Relaxed structures from a DFT study of a recoiling O atom in MgO (Fm-3m); bonded to 6 Mg, 184-atom cell at 0 K, 3° from pointing at a bonded neighbour, on a line that passes 0.1 Å from the Mg atom 2.1 Å ahead

They can include metastable forms, forms that only their symmetry keeps from distorting, and reference structures, such as a clean host or a free molecule. Many lattices were held, and may come from another functional. Learned potentials proposed many of the starting structures, and made any amorphous part.

A supercell after a recoil (92 Mg and 92 O atoms), relaxed in r2SCAN:
184
Lattice="-10.4877 4.1951 6.2926 2.0975 2.0975 12.5853 0 12.5853 4.1951" pbc="T T T"
O -1.948 2.097 2.093
Mg 0.15 2.103 2.097
Mg -1.941 2.039 4.134
Mg -4.114 4.22 4.144
O -1.956 4.187 4.138
Mg 0.18 4.186 4.147
O 0.179 6.322 4.136
Mg 0.164 8.467 4.133
O -4.031 2.112 4.206
O 0.131 2.113 4.219
O -4.016 6.298 4.188
Mg -1.951 6.314 4.159
O -1.925 8.401 4.203
Mg -2.202 3.938 6.021
Mg 0.396 6.562 6.026
O -6.134 6.304 6.156
O -1.901 6.322 6.238
O -1.952 2.052 6.286
Mg 0.178 2.067 6.281
Mg -10.309 4.216 6.32
O -8.233 4.208 6.297
O -4.081 4.192 6.285
O 0.164 4.203 6.281
O -4.024 8.397 6.308
Mg -1.952 8.433 6.299
O 0.176 8.458 6.284
Mg -4.049 10.493 6.305
O -1.937 10.496 6.297
Mg 0.176 10.535 6.297
O -4.034 12.597 6.3
Mg -1.94 12.577 6.289
O 0.141 12.588 6.3
Mg -6.153 4.27 6.362
Mg -8.152 6.306 6.379
Mg -4.132 6.314 6.362
Mg -6.141 8.341 6.356
Mg -0.915 5.25 7.345
O 0.175 2.045 8.421
O -6.133 4.072 8.399
O -1.896 4.151 8.432
Mg -8.158 4.279 8.4
Mg -4.132 4.275 8.411
O -8.371 6.308 8.404
O -3.929 6.317 8.412
O 0.136 6.322 8.42
Mg -8.165 8.333 8.386
O -10.344 8.415 8.391
Mg -4.159 8.394 8.397
O -1.914 8.486 8.419
Mg 0.18 8.464 8.407
O -6.148 8.552 8.397
Mg -10.31 10.495 8.368
O -8.237 10.522 8.378
Mg -6.134 10.526 8.376
O -4.026 10.518 8.396
Mg -1.947 10.521 8.398
O 0.168 10.515 8.402
Mg -8.227 12.603 8.381
O -6.134 12.604 8.391
Mg -4.044 12.59 8.391
O -1.94 12.585 8.391
Mg 0.179 12.603 8.383
Mg -6.144 14.696 8.4
Mg 0.393 3.94 8.669
Mg -2.1 6.614 8.716
Mg -6.141 4.268 10.44
Mg -8.162 6.303 10.423
Mg -6.139 8.342 10.431
Mg -8.163 10.487 10.417
O -4.027 4.217 10.493
Mg -1.957 4.201 10.536
Mg -4.161 6.306 10.492
O -8.238 8.413 10.501
O -4.024 8.404 10.497
O 0.156 8.405 10.499
O -6.125 10.517 10.503
Mg -4.052 10.497 10.487
O -1.934 10.517 10.511
Mg 0.171 10.513 10.495
O -8.238 12.594 10.496
Mg -6.139 12.591 10.489
O -4.041 12.587 10.495
Mg -1.942 12.577 10.494
O 0.161 12.592 10.498
Mg -4.111 14.638 10.509
O -10.327 14.708 10.482
Mg -8.218 14.715 10.501
O -6.147 14.669 10.482
O 0.174 4.189 10.559
O -1.916 6.325 10.586
Mg 0.178 6.315 10.559
Mg -1.941 8.484 10.578
O -6.149 6.311 10.652
Mg -4.051 4.21 12.588
O -1.939 4.202 12.6
Mg 0.162 4.197 12.616
O -8.252 6.31 12.624
Mg -6.139 6.302 12.619
O -4.03 6.306 12.612
Mg -1.955 6.31 12.617
O 0.162 6.307 12.605
Mg -8.191 8.386 12.574
O -6.133 8.421 12.615
Mg -4.051 8.398 12.595
O -1.936 8.42 12.613
Mg 0.169 8.409 12.603
O -8.196 10.516 12.584
Mg -6.112 10.495 12.584
O -4.029 10.502 12.594
Mg -1.942 10.513 12.611
O 0.161 10.498 12.593
O -6.122 12.6 12.598
Mg -4.034 12.592 12.599
O -1.933 12.591 12.6
Mg 0.166 12.571 12.596
Mg -8.172 12.66 12.592
O -8.236 14.695 12.594
Mg -6.129 14.689 12.601
O -4.014 14.683 12.587
Mg -1.954 14.657 12.608
Mg -1.95 4.199 14.683
Mg -8.172 6.242 14.692
O -6.131 6.297 14.696
Mg -4.048 6.298 14.681
O -1.943 6.305 14.68
Mg 0.158 6.305 14.668
O -8.199 8.395 14.707
Mg -6.116 8.405 14.697
O -4.034 8.404 14.687
Mg -1.942 8.412 14.688
O 0.163 8.409 14.682
Mg -8.197 10.508 14.701
O -6.134 10.505 14.692
Mg -4.036 10.504 14.695
O -1.934 10.502 14.696
Mg 0.158 10.5 14.685
O -8.237 12.592 14.686
Mg -6.122 12.601 14.702
O -4.032 12.598 14.689
Mg -1.947 12.588 14.704
O 0.161 12.58 14.699
Mg -8.212 14.72 14.684
O -6.131 14.68 14.705
Mg -4.048 14.702 14.685
O -1.929 14.691 14.698
O -8.231 16.799 14.694
Mg 0.158 14.624 14.763
O -8.236 6.306 16.784
Mg -6.116 6.311 16.801
O -4.047 6.287 16.761
O -6.135 8.403 16.774
Mg -4.041 8.409 16.769
O -8.238 10.495 16.785
Mg -6.111 10.496 16.803
O -4.03 10.513 16.771
Mg -1.951 10.491 16.799
Mg -8.219 12.601 16.793
O -6.137 12.594 16.788
Mg -4.035 12.59 16.796
O -1.931 12.592 16.791
Mg 0.157 12.588 16.799
O -8.234 14.692 16.785
Mg -6.13 14.7 16.779
O -4.031 14.696 16.78
Mg -1.949 14.687 16.798
O 0.156 14.678 16.799
Mg -8.214 16.794 16.773
O -6.133 16.778 16.803
Mg -8.157 8.402 16.864
O -8.241 8.4 18.887
Mg -8.209 10.492 18.904
O -6.135 10.5 18.88
O -8.231 12.597 18.875
Mg -6.115 12.589 18.884
O -4.029 12.613 18.864
Mg -8.22 14.691 18.876
O -6.13 14.691 18.88
Mg -4.036 14.691 18.874
O -8.223 16.777 18.886
Mg -6.12 16.775 18.882
O -4.033 16.784 18.884
O -8.232 14.705 20.965
Mg -8.219 16.796 20.976
O -6.137 16.79 20.98
